Relaxed structures from a DFT study of an adlayer of CH on Al-terminated θ-CuAl2(001)

They can include metastable forms and reference structures, such as a clean host or a free molecule. Learned potentials proposed many of the starting structures, and made any amorphous part.

A slab (Al64C9Cu24H9), relaxed in rev-vdW-DF2 with the first 48 atoms held:
106
Lattice="12.0884 0 0 0 12.0884 0 0 0 22.5" pbc="T T F"
Al 3.979 0.957 6
Al 10.023 0.957 6
Al 0.957 2.065 6
Al 7.001 2.065 6
Al 5.088 3.979 6
Al 11.132 3.979 6
Al 2.065 5.088 6
Al 8.11 5.088 6
Al 3.979 7.001 6
Al 10.023 7.001 6
Al 0.957 8.11 6
Al 7.001 8.11 6
Al 5.088 10.023 6
Al 11.132 10.023 6
Al 2.065 11.132 6
Al 8.11 11.132 6
Cu 0 0 7.218
Cu 6.044 0 7.218
Cu 3.022 3.022 7.218
Cu 9.066 3.022 7.218
Cu 0 6.044 7.218
Cu 6.044 6.044 7.218
Cu 3.022 9.066 7.218
Cu 9.066 9.066 7.218
Al 2.065 0.957 8.435
Al 8.11 0.957 8.435
Al 5.088 2.065 8.435
Al 11.132 2.065 8.435
Al 0.957 3.979 8.435
Al 7.001 3.979 8.435
Al 3.979 5.088 8.435
Al 10.023 5.088 8.435
Al 2.065 7.001 8.435
Al 8.11 7.001 8.435
Al 5.088 8.11 8.435
Al 11.132 8.11 8.435
Al 0.957 10.023 8.435
Al 7.001 10.023 8.435
Al 3.979 11.132 8.435
Al 10.023 11.132 8.435
Cu 0 0 9.653
Cu 6.044 0 9.653
Cu 3.022 3.022 9.653
Cu 9.066 3.022 9.653
Cu 0 6.044 9.653
Cu 6.044 6.044 9.653
Cu 3.022 9.066 9.653
Cu 9.066 9.066 9.653
Al 3.951 0.95 10.776
Al 9.962 0.913 10.799
Al 5.141 3.944 10.771
Al 11.182 3.977 10.777
Al 3.97 6.977 10.845
Al 9.963 6.972 10.775
Al 5.162 9.996 10.796
Al 11.179 9.982 10.755
Al 0.993 1.999 10.853
Al 8.013 5.007 10.939
Al 1.982 5.101 10.893
Al 7.089 7.997 10.946
Al 1.077 8.065 10.914
Al 1.972 11.067 10.91
Al 8.003 11.07 10.942
Al 7.106 1.999 10.972
Cu 2.944 3.098 12.02
Cu 12.011 0.003 12.07
Cu 5.964 0.065 12.144
Cu 9.209 3.054 12.1
Cu 12.026 6.127 12.086
Cu 3.136 9.121 12.104
Cu 9.135 9.083 12.093
Cu 5.93 5.978 12.163
Al 11.323 2.237 13.065
Al 9.995 5.305 13.082
Al 5.19 8.289 13.104
Al 11.24 8.327 13.08
Al 10.028 11.227 13.112
Al 3.841 11.384 13.072
Al 3.957 5.038 13.359
Al 5.406 2.116 13.48
Al 7.378 4.527 13.743
Al 1.1 4.68 13.746
Al 7.887 7.575 13.717
Al 1.865 7.653 13.716
Al 7.308 10.584 13.702
Al 1.15 10.688 13.746
Al 8.175 1.525 13.792
C 3.709 2.989 13.849
Al 2.07 1.744 14.047
C 0.495 2.909 14.409
C 2.507 5.931 14.396
C 8.654 5.898 14.396
C 0.499 8.939 14.384
C 6.56 8.889 14.393
C 8.693 11.823 14.415
C 2.51 11.947 14.424
C 6.909 2.801 14.545
H 3.432 3.367 14.857
H 0.091 2.911 15.439
H 2.716 5.908 15.484
H 8.954 5.884 15.458
H 0.211 8.891 15.45
H 6.268 8.881 15.458
H 2.871 11.798 15.461
H 8.965 11.774 15.484
H 6.662 2.832 15.622

A slab (Al64C9Cu24H9), relaxed in rev-vdW-DF2 with the first 48 atoms held:
106
Lattice="12.0884 0 0 0 12.0884 0 0 0 22.5" pbc="T T F"
Al 3.979 0.957 6
Al 10.023 0.957 6
Al 0.957 2.065 6
Al 7.001 2.065 6
Al 5.088 3.979 6
Al 11.132 3.979 6
Al 2.065 5.088 6
Al 8.11 5.088 6
Al 3.979 7.001 6
Al 10.023 7.001 6
Al 0.957 8.11 6
Al 7.001 8.11 6
Al 5.088 10.023 6
Al 11.132 10.023 6
Al 2.065 11.132 6
Al 8.11 11.132 6
Cu 0 0 7.218
Cu 6.044 0 7.218
Cu 3.022 3.022 7.218
Cu 9.066 3.022 7.218
Cu 0 6.044 7.218
Cu 6.044 6.044 7.218
Cu 3.022 9.066 7.218
Cu 9.066 9.066 7.218
Al 2.065 0.957 8.435
Al 8.11 0.957 8.435
Al 5.088 2.065 8.435
Al 11.132 2.065 8.435
Al 0.957 3.979 8.435
Al 7.001 3.979 8.435
Al 3.979 5.088 8.435
Al 10.023 5.088 8.435
Al 2.065 7.001 8.435
Al 8.11 7.001 8.435
Al 5.088 8.11 8.435
Al 11.132 8.11 8.435
Al 0.957 10.023 8.435
Al 7.001 10.023 8.435
Al 3.979 11.132 8.435
Al 10.023 11.132 8.435
Cu 0 0 9.653
Cu 6.044 0 9.653
Cu 3.022 3.022 9.653
Cu 9.066 3.022 9.653
Cu 0 6.044 9.653
Cu 6.044 6.044 9.653
Cu 3.022 9.066 9.653
Cu 9.066 9.066 9.653
Al 3.916 6.934 10.662
Al 5.072 9.981 10.693
Al 3.935 0.912 10.844
Al 10.042 0.985 10.81
Al 5.119 3.964 10.8
Al 11.19 3.994 10.78
Al 9.962 7.006 10.805
Al 7.025 8.118 10.797
Al 11.115 10.044 10.808
Al 8.112 11.158 10.823
Al 1.055 2.036 10.883
Al 7.11 1.987 10.943
Al 1.962 4.995 10.923
Al 8.084 5.036 10.917
Al 0.968 8.134 10.888
Al 2 11.015 10.934
Cu 0.036 0.092 12.071
Cu 3.085 3.039 12.101
Cu 9.185 3.066 12.106
Cu 6.063 5.968 12.092
Cu 12.085 6.171 12.094
Cu 3.052 8.94 12.131
Cu 5.973 0.039 12.15
Cu 8.952 9.139 12.164
Al 11.072 8.351 13.046
Al 11.307 2.334 13.06
Al 5.223 2.415 13.077
Al 10.125 5.25 13.11
Al 10.176 11.363 13.128
Al 5.275 8.942 13.215
Al 3.785 11.243 13.174
Al 3.941 6.524 13.292
Al 7.83 7.295 13.435
Al 1.466 4.547 13.649
Al 7.6 10.651 13.565
Al 7.958 1.53 13.705
Al 1.841 1.568 13.737
Al 7.541 4.359 13.694
Al 1.088 10.654 13.747
C 5.809 7.129 13.813
Al 1.488 7.616 13.786
C 5.65 10.808 13.824
C 6.61 2.793 14.431
C 0.553 2.945 14.38
C 8.726 5.799 14.362
C 0.244 9.006 14.417
C 2.438 11.922 14.431
C 8.801 11.965 14.382
C 2.462 6.043 14.467
H 5.879 6.729 14.842
H 5.646 11.231 14.849
H 0.238 2.972 15.438
H 8.973 5.921 15.429
H 6.303 2.821 15.489
H 2.727 5.998 15.538
H 12.006 9.005 15.47
H 2.76 11.888 15.487
H 9.028 11.96 15.46

A slab (Al64C9Cu24H9), relaxed in rev-vdW-DF2 with the first 48 atoms held:
106
Lattice="12.0884 0 0 0 12.0884 0 0 0 22.5" pbc="T T F"
Al 3.979 0.957 6
Al 10.023 0.957 6
Al 0.957 2.065 6
Al 7.001 2.065 6
Al 5.088 3.979 6
Al 11.132 3.979 6
Al 2.065 5.088 6
Al 8.11 5.088 6
Al 3.979 7.001 6
Al 10.023 7.001 6
Al 0.957 8.11 6
Al 7.001 8.11 6
Al 5.088 10.023 6
Al 11.132 10.023 6
Al 2.065 11.132 6
Al 8.11 11.132 6
Cu 0 0 7.218
Cu 6.044 0 7.218
Cu 3.022 3.022 7.218
Cu 9.066 3.022 7.218
Cu 0 6.044 7.218
Cu 6.044 6.044 7.218
Cu 3.022 9.066 7.218
Cu 9.066 9.066 7.218
Al 2.065 0.957 8.435
Al 8.11 0.957 8.435
Al 5.088 2.065 8.435
Al 11.132 2.065 8.435
Al 0.957 3.979 8.435
Al 7.001 3.979 8.435
Al 3.979 5.088 8.435
Al 10.023 5.088 8.435
Al 2.065 7.001 8.435
Al 8.11 7.001 8.435
Al 5.088 8.11 8.435
Al 11.132 8.11 8.435
Al 0.957 10.023 8.435
Al 7.001 10.023 8.435
Al 3.979 11.132 8.435
Al 10.023 11.132 8.435
Cu 0 0 9.653
Cu 6.044 0 9.653
Cu 3.022 3.022 9.653
Cu 9.066 3.022 9.653
Cu 0 6.044 9.653
Cu 6.044 6.044 9.653
Cu 3.022 9.066 9.653
Cu 9.066 9.066 9.653
Al 3.928 0.924 10.749
Al 10.012 0.954 10.713
Al 0.96 2.1 10.808
Al 3.955 6.958 10.78
Al 9.985 6.977 10.793
Al 7.032 8.108 10.829
Al 11.225 10.019 10.833
Al 7.037 2.024 10.904
Al 5.121 3.988 10.851
Al 11.062 4.036 10.9
Al 1.948 5.057 10.947
Al 1.019 8.025 10.909
Al 5.043 10.073 10.885
Al 2.033 11.021 10.911
Al 8.014 11.152 10.888
Al 8.065 4.976 10.965
Cu 9.16 9.279 12.036
Cu 0.092 0.009 12.13
Cu 5.935 0.058 12.071
Cu 9.107 2.885 12.106
Cu 3.026 3.076 12.131
Cu 11.944 6.107 12.137
Cu 3.073 8.967 12.092
Cu 6.159 6.088 12.193
Al 9.973 11.579 13.02
Al 2.308 0.898 13.081
Al 11.373 2.132 13.058
Al 5.076 2.193 13.108
Al 3.962 5.322 13.082
Al 5.274 8.203 13.08
Al 11.044 8.161 13.334
Al 8.186 6.847 13.555
Al 7.578 1.179 13.725
Al 7.537 4.053 13.735
Al 1.284 4.495 13.696
Al 10.446 4.675 13.73
Al 1.711 7.431 13.686
Al 1.497 10.3 13.685
Al 4.529 10.851 13.719
C 9.075 8.551 13.903
Al 7.659 10.092 14.025
C 11.871 3.463 14.411
C 2.588 5.811 14.396
C 0.467 8.801 14.429
C 5.822 9.526 14.433
C 2.823 11.607 14.389
C 8.626 11.775 14.429
C 6.423 2.622 14.454
C 8.785 5.296 14.568
H 9.443 8.926 14.883
H 6.144 2.713 15.516
H 11.909 3.138 15.463
H 2.87 5.834 15.462
H 0.251 8.863 15.511
H 5.706 9.17 15.474
H 2.807 11.888 15.456
H 9.002 11.921 15.457
H 8.848 5.466 15.657

A slab (Al64C9Cu24H9), relaxed in rev-vdW-DF2 with the first 48 atoms held:
106
Lattice="12.0884 0 0 0 12.0884 0 0 0 22.5" pbc="T T F"
Al 3.979 0.957 6
Al 10.023 0.957 6
Al 0.957 2.065 6
Al 7.001 2.065 6
Al 5.088 3.979 6
Al 11.132 3.979 6
Al 2.065 5.088 6
Al 8.11 5.088 6
Al 3.979 7.001 6
Al 10.023 7.001 6
Al 0.957 8.11 6
Al 7.001 8.11 6
Al 5.088 10.023 6
Al 11.132 10.023 6
Al 2.065 11.132 6
Al 8.11 11.132 6
Cu 0 0 7.218
Cu 6.044 0 7.218
Cu 3.022 3.022 7.218
Cu 9.066 3.022 7.218
Cu 0 6.044 7.218
Cu 6.044 6.044 7.218
Cu 3.022 9.066 7.218
Cu 9.066 9.066 7.218
Al 2.065 0.957 8.435
Al 8.11 0.957 8.435
Al 5.088 2.065 8.435
Al 11.132 2.065 8.435
Al 0.957 3.979 8.435
Al 7.001 3.979 8.435
Al 3.979 5.088 8.435
Al 10.023 5.088 8.435
Al 2.065 7.001 8.435
Al 8.11 7.001 8.435
Al 5.088 8.11 8.435
Al 11.132 8.11 8.435
Al 0.957 10.023 8.435
Al 7.001 10.023 8.435
Al 3.979 11.132 8.435
Al 10.023 11.132 8.435
Cu 0 0 9.653
Cu 6.044 0 9.653
Cu 3.022 3.022 9.653
Cu 9.066 3.022 9.653
Cu 0 6.044 9.653
Cu 6.044 6.044 9.653
Cu 3.022 9.066 9.653
Cu 9.066 9.066 9.653
Al 11.157 9.962 10.747
Al 9.947 0.888 10.784
Al 3.949 0.979 10.812
Al 5.115 3.969 10.797
Al 11.153 3.959 10.788
Al 2.086 5.205 10.815
Al 9.979 6.983 10.768
Al 5.151 10.013 10.841
Al 0.974 1.971 10.912
Al 7.067 2.013 10.946
Al 8.048 5.006 10.903
Al 4.08 7.094 10.906
Al 7.042 8.012 10.938
Al 1.088 8.094 10.914
Al 7.97 11.044 10.931
Al 1.983 11.083 10.908
Cu 2.875 3.171 12.037
Cu 9.156 3.016 12.108
Cu 6.01 5.962 12.129
Cu 12.068 6.187 12.113
Cu 9.056 9.031 12.1
Cu 3.146 9.155 12.09
Cu 11.971 11.996 12.077
Cu 5.948 0.096 12.158
Al 9.942 5.363 13.029
Al 0.77 4.186 13.128
Al 11.207 8.358 13.094
Al 9.925 11.152 13.102
Al 3.905 11.314 13.121
Al 11.1 1.954 13.188
Al 4.035 5.063 13.368
Al 5.292 2.159 13.507
Al 8.025 1.421 13.739
Al 7.38 4.476 13.729
Al 7.671 7.474 13.669
Al 1.854 7.589 13.682
Al 4.755 7.915 13.673
Al 7.165 10.454 13.684
Al 1.234 10.603 13.713
C 3.61 3.08 13.905
Al 2.036 1.679 14.008
C 0.38 2.718 14.368
C 8.613 5.888 14.38
C 3.401 6.611 14.423
C 6.376 8.79 14.437
C 0.514 8.884 14.385
C 8.557 11.723 14.389
C 2.546 11.914 14.423
C 6.847 2.765 14.532
H 3.24 3.404 14.901
H 0.074 2.966 15.398
H 8.947 5.907 15.431
H 3.344 6.418 15.511
H 6.322 8.825 15.543
H 0.237 8.868 15.454
H 8.826 11.697 15.46
H 2.865 11.798 15.477
H 6.649 2.812 15.618

A slab (Al64C10Cu24H10), relaxed in rev-vdW-DF2 with the first 48 atoms held:
108
Lattice="12.0884 0 0 0 12.0884 0 0 0 22.5" pbc="T T F"
Al 3.979 0.957 6
Al 10.023 0.957 6
Al 0.957 2.065 6
Al 7.001 2.065 6
Al 5.088 3.979 6
Al 11.132 3.979 6
Al 2.065 5.088 6
Al 8.11 5.088 6
Al 3.979 7.001 6
Al 10.023 7.001 6
Al 0.957 8.11 6
Al 7.001 8.11 6
Al 5.088 10.023 6
Al 11.132 10.023 6
Al 2.065 11.132 6
Al 8.11 11.132 6
Cu 0 0 7.218
Cu 6.044 0 7.218
Cu 3.022 3.022 7.218
Cu 9.066 3.022 7.218
Cu 0 6.044 7.218
Cu 6.044 6.044 7.218
Cu 3.022 9.066 7.218
Cu 9.066 9.066 7.218
Al 2.065 0.957 8.435
Al 8.11 0.957 8.435
Al 5.088 2.065 8.435
Al 11.132 2.065 8.435
Al 0.957 3.979 8.435
Al 7.001 3.979 8.435
Al 3.979 5.088 8.435
Al 10.023 5.088 8.435
Al 2.065 7.001 8.435
Al 8.11 7.001 8.435
Al 5.088 8.11 8.435
Al 11.132 8.11 8.435
Al 0.957 10.023 8.435
Al 7.001 10.023 8.435
Al 3.979 11.132 8.435
Al 10.023 11.132 8.435
Cu 0 0 9.653
Cu 6.044 0 9.653
Cu 3.022 3.022 9.653
Cu 9.066 3.022 9.653
Cu 0 6.044 9.653
Cu 6.044 6.044 9.653
Cu 3.022 9.066 9.653
Cu 9.066 9.066 9.653
Al 3.91 6.924 10.648
Al 10.07 1.014 10.73
Al 5.061 9.99 10.695
Al 3.941 0.903 10.85
Al 5.106 3.983 10.841
Al 11.158 4.004 10.797
Al 9.974 7.01 10.79
Al 7.018 8.12 10.8
Al 11.184 10.032 10.828
Al 8.108 11.222 10.795
Al 7.062 1.992 10.948
Al 1.039 2.059 10.855
Al 1.929 5 10.947
Al 8.081 5.022 10.911
Al 0.99 8.08 10.897
Al 2.015 10.999 10.924
Cu 9.057 9.301 12.024
Cu 0.096 0.093 12.06
Cu 3.046 3.044 12.087
Cu 9.145 2.997 12.102
Cu 6.135 5.99 12.13
Cu 11.979 6.187 12.136
Cu 3.053 8.914 12.128
Cu 6.004 12.057 12.169
Al 11.331 2.337 13.037
Al 10.114 11.627 13.009
Al 5.105 2.317 13.084
Al 10.047 5.16 13.147
Al 5.28 8.862 13.2
Al 3.837 11.17 13.19
Al 3.912 6.473 13.252
Al 10.821 8.256 13.327
Al 1.849 1.514 13.725
Al 7.816 1.45 13.695
Al 7.455 4.194 13.666
Al 1.477 4.505 13.66
Al 1.416 7.579 13.75
Al 1.081 10.603 13.719
Al 7.709 10.492 13.816
C 5.732 10.703 13.819
C 5.768 7.062 13.88
Al 7.787 7.108 13.967
C 8.811 8.763 13.955
C 6.468 2.687 14.435
C 0.571 2.899 14.384
C 2.435 6.038 14.449
C 0.205 8.982 14.425
C 2.461 11.858 14.416
C 8.797 12.007 14.39
C 8.678 5.473 14.507
H 5.663 11.127 14.844
H 5.643 6.628 14.895
H 9.324 9.14 14.866
H 0.238 2.921 15.436
H 9.151 12.071 15.431
H 6.194 2.757 15.498
H 2.703 6.023 15.52
H 0.012 9.017 15.512
H 2.753 11.831 15.482
H 8.996 5.409 15.561

A slab (Al64C10Cu24H10), relaxed in rev-vdW-DF2 with the first 48 atoms held:
108
Lattice="12.0884 0 0 0 12.0884 0 0 0 22.5" pbc="T T F"
Al 3.979 0.957 6
Al 10.023 0.957 6
Al 0.957 2.065 6
Al 7.001 2.065 6
Al 5.088 3.979 6
Al 11.132 3.979 6
Al 2.065 5.088 6
Al 8.11 5.088 6
Al 3.979 7.001 6
Al 10.023 7.001 6
Al 0.957 8.11 6
Al 7.001 8.11 6
Al 5.088 10.023 6
Al 11.132 10.023 6
Al 2.065 11.132 6
Al 8.11 11.132 6
Cu 0 0 7.218
Cu 6.044 0 7.218
Cu 3.022 3.022 7.218
Cu 9.066 3.022 7.218
Cu 0 6.044 7.218
Cu 6.044 6.044 7.218
Cu 3.022 9.066 7.218
Cu 9.066 9.066 7.218
Al 2.065 0.957 8.435
Al 8.11 0.957 8.435
Al 5.088 2.065 8.435
Al 11.132 2.065 8.435
Al 0.957 3.979 8.435
Al 7.001 3.979 8.435
Al 3.979 5.088 8.435
Al 10.023 5.088 8.435
Al 2.065 7.001 8.435
Al 8.11 7.001 8.435
Al 5.088 8.11 8.435
Al 11.132 8.11 8.435
Al 0.957 10.023 8.435
Al 7.001 10.023 8.435
Al 3.979 11.132 8.435
Al 10.023 11.132 8.435
Cu 0 0 9.653
Cu 6.044 0 9.653
Cu 3.022 3.022 9.653
Cu 9.066 3.022 9.653
Cu 0 6.044 9.653
Cu 6.044 6.044 9.653
Cu 3.022 9.066 9.653
Cu 9.066 9.066 9.653
Al 2.126 11.179 10.748
Al 0.895 2.076 10.763
Al 6.982 2.083 10.787
Al 2.133 5.116 10.782
Al 8.166 5.137 10.759
Al 6.939 8.135 10.77
Al 0.898 8.17 10.756
Al 4.102 1.03 10.94
Al 10.109 0.992 10.914
Al 4.987 3.965 10.94
Al 11.083 4.072 10.877
Al 4.052 7.079 10.89
Al 10.991 10.075 10.934
Al 4.984 10.152 10.939
Al 8.141 11.16 10.854
Al 10.133 7.083 10.979
Cu 9.089 3.037 12.042
Cu 2.891 2.961 12.083
Cu 6.02 5.911 12.062
Cu 0.139 6.048 12.062
Cu 8.928 8.992 12.132
Cu 2.942 9.083 12.062
Cu 0.072 12.018 12.069
Cu 6.197 0.065 12.164
Al 0.803 3.787 13.045
Al 2.115 0.737 13.072
Al 2.171 6.908 13.064
Al 6.837 9.81 13.08
Al 0.904 9.866 13.092
Al 8.157 1.046 13.371
Al 8.403 6.888 13.441
Al 10.251 10.467 13.714
Al 11.04 1.331 13.759
Al 4.765 1.46 13.765
Al 3.857 4.419 13.825
Al 11.195 7.423 13.832
Al 4.128 10.488 13.756
C 8.435 3.088 13.917
Al 6.76 4.079 13.879
C 6.67 6.124 13.924
Al 4.996 7.372 13.95
Al 10.123 4.292 14.075
C 3.436 0.123 14.395
C 9.603 0.108 14.386
C 11.669 3.089 14.408
C 3.41 6.251 14.413
C 5.492 9.231 14.409
C 11.67 9.245 14.404
C 9.882 6.183 14.547
C 5.166 3.185 14.595
H 8.789 2.638 14.87
H 6.341 6.024 14.985
H 12.084 3.096 15.433
H 9.392 0.131 15.474
H 3.135 0.167 15.457
H 3.047 6.311 15.456
H 5.848 9.329 15.453
H 11.949 9.335 15.47
H 9.561 6.292 15.604
H 5.249 3.133 15.699

A slab (Al64C10Cu24H10), relaxed in rev-vdW-DF2 with the first 48 atoms held:
108
Lattice="12.0884 0 0 0 12.0884 0 0 0 22.5" pbc="T T F"
Al 3.979 0.957 6
Al 10.023 0.957 6
Al 0.957 2.065 6
Al 7.001 2.065 6
Al 5.088 3.979 6
Al 11.132 3.979 6
Al 2.065 5.088 6
Al 8.11 5.088 6
Al 3.979 7.001 6
Al 10.023 7.001 6
Al 0.957 8.11 6
Al 7.001 8.11 6
Al 5.088 10.023 6
Al 11.132 10.023 6
Al 2.065 11.132 6
Al 8.11 11.132 6
Cu 0 0 7.218
Cu 6.044 0 7.218
Cu 3.022 3.022 7.218
Cu 9.066 3.022 7.218
Cu 0 6.044 7.218
Cu 6.044 6.044 7.218
Cu 3.022 9.066 7.218
Cu 9.066 9.066 7.218
Al 2.065 0.957 8.435
Al 8.11 0.957 8.435
Al 5.088 2.065 8.435
Al 11.132 2.065 8.435
Al 0.957 3.979 8.435
Al 7.001 3.979 8.435
Al 3.979 5.088 8.435
Al 10.023 5.088 8.435
Al 2.065 7.001 8.435
Al 8.11 7.001 8.435
Al 5.088 8.11 8.435
Al 11.132 8.11 8.435
Al 0.957 10.023 8.435
Al 7.001 10.023 8.435
Al 3.979 11.132 8.435
Al 10.023 11.132 8.435
Cu 0 0 9.653
Cu 6.044 0 9.653
Cu 3.022 3.022 9.653
Cu 9.066 3.022 9.653
Cu 0 6.044 9.653
Cu 6.044 6.044 9.653
Cu 3.022 9.066 9.653
Cu 9.066 9.066 9.653
Al 10.061 1.004 10.718
Al 3.919 6.915 10.655
Al 5.064 9.984 10.693
Al 0.97 2.128 10.777
Al 5.104 3.988 10.828
Al 9.968 7.011 10.787
Al 7.036 8.105 10.795
Al 11.207 10.036 10.84
Al 8.118 11.202 10.798
Al 3.957 0.909 10.856
Al 7.059 1.978 10.925
Al 11.075 4.084 10.888
Al 1.898 5.018 10.946
Al 8.119 5.004 10.911
Al 0.997 8.076 10.901
Al 2.033 10.99 10.933
Cu 9.099 9.277 12.024
Cu 0.137 0.11 12.081
Cu 9.14 2.949 12.078
Cu 3.034 3.107 12.119
Cu 6.214 5.947 12.135
Cu 11.921 6.196 12.127
Cu 3.092 8.861 12.13
Cu 6.026 12.023 12.177
Al 11.362 2.257 13.024
Al 5.179 2.362 13.043
Al 10.133 11.602 12.992
Al 5.394 8.771 13.159
Al 3.907 11.002 13.213
Al 2.114 1.202 13.262
Al 3.983 6.412 13.265
Al 10.843 8.176 13.343
Al 7.838 1.412 13.689
Al 7.631 4.147 13.674
Al 1.442 4.513 13.663
Al 10.501 4.838 13.738
Al 1.441 7.525 13.736
Al 1.121 10.512 13.707
Al 7.768 10.438 13.831
C 5.799 10.626 13.814
C 5.855 6.986 13.887
C 8.855 8.7 13.949
Al 7.895 7.003 13.959
C 6.527 2.7 14.42
C 11.931 3.578 14.369
C 2.486 6 14.436
C 0.226 8.92 14.43
C 2.519 11.749 14.395
C 8.831 11.973 14.39
C 8.821 5.409 14.593
H 5.718 11.027 14.849
H 5.717 6.555 14.902
H 9.371 9.072 14.861
H 11.951 3.267 15.428
H 9.201 12.051 15.425
H 6.226 2.766 15.476
H 2.729 5.993 15.513
H 0.042 8.975 15.518
H 2.805 11.862 15.452
H 8.875 5.352 15.697

A slab (Al64C10Cu24H10), relaxed in rev-vdW-DF2 with the first 48 atoms held:
108
Lattice="12.0884 0 0 0 12.0884 0 0 0 22.5" pbc="T T F"
Al 3.979 0.957 6
Al 10.023 0.957 6
Al 0.957 2.065 6
Al 7.001 2.065 6
Al 5.088 3.979 6
Al 11.132 3.979 6
Al 2.065 5.088 6
Al 8.11 5.088 6
Al 3.979 7.001 6
Al 10.023 7.001 6
Al 0.957 8.11 6
Al 7.001 8.11 6
Al 5.088 10.023 6
Al 11.132 10.023 6
Al 2.065 11.132 6
Al 8.11 11.132 6
Cu 0 0 7.218
Cu 6.044 0 7.218
Cu 3.022 3.022 7.218
Cu 9.066 3.022 7.218
Cu 0 6.044 7.218
Cu 6.044 6.044 7.218
Cu 3.022 9.066 7.218
Cu 9.066 9.066 7.218
Al 2.065 0.957 8.435
Al 8.11 0.957 8.435
Al 5.088 2.065 8.435
Al 11.132 2.065 8.435
Al 0.957 3.979 8.435
Al 7.001 3.979 8.435
Al 3.979 5.088 8.435
Al 10.023 5.088 8.435
Al 2.065 7.001 8.435
Al 8.11 7.001 8.435
Al 5.088 8.11 8.435
Al 11.132 8.11 8.435
Al 0.957 10.023 8.435
Al 7.001 10.023 8.435
Al 3.979 11.132 8.435
Al 10.023 11.132 8.435
Cu 0 0 9.653
Cu 6.044 0 9.653
Cu 3.022 3.022 9.653
Cu 9.066 3.022 9.653
Cu 0 6.044 9.653
Cu 6.044 6.044 9.653
Cu 3.022 9.066 9.653
Cu 9.066 9.066 9.653
Al 3.907 6.932 10.67
Al 9.917 6.965 10.73
Al 5.057 9.99 10.697
Al 10.089 0.955 10.817
Al 0.991 2.121 10.801
Al 5.126 3.947 10.812
Al 0.965 8.119 10.838
Al 7.011 8.089 10.785
Al 11.143 10.1 10.848
Al 8.138 11.176 10.771
Al 4.002 0.943 10.87
Al 7.12 1.958 10.891
Al 11.111 4.076 10.886
Al 2.067 11.069 10.876
Al 1.901 5.011 10.955
Al 8.069 4.971 10.972
Cu 9.081 9.2 11.991
Cu 0.127 0.098 12.089
Cu 9.212 2.939 12.062
Cu 11.88 6.229 12.114
Cu 3.092 3.135 12.159
Cu 6.091 5.898 12.154
Cu 3.053 8.967 12.155
Cu 6.143 12.002 12.154
Al 5.29 2.28 13.031
Al 11.348 2.187 13.091
Al 5.449 8.802 13.148
Al 4.046 11.104 13.197
Al 2.112 1.24 13.277
Al 3.837 6.597 13.301
Al 10.706 8.03 13.34
Al 10.732 10.917 13.548
Al 8.168 1.255 13.621
Al 1.259 7.733 13.617
Al 1.369 10.521 13.59
Al 7.673 4 13.696
Al 1.37 4.626 13.654
Al 10.451 4.793 13.7
Al 7.872 10.431 13.722
C 5.906 10.639 13.818
Al 7.79 6.89 13.874
C 5.745 6.979 13.886
C 8.779 8.572 13.893
C 12.002 9.298 14.297
C 6.718 2.42 14.383
C 11.92 3.588 14.364
C 2.276 6.228 14.43
C 2.642 11.805 14.379
C 9.14 11.784 14.385
C 8.77 5.351 14.585
H 5.646 6.585 14.92
H 9.184 8.928 14.866
H 5.838 11.04 14.852
H 6.424 2.433 15.446
H 11.951 3.325 15.437
H 11.937 9.248 15.402
H 2.911 11.915 15.44
H 2.503 6.226 15.511
H 9.187 11.861 15.489
H 8.849 5.357 15.688
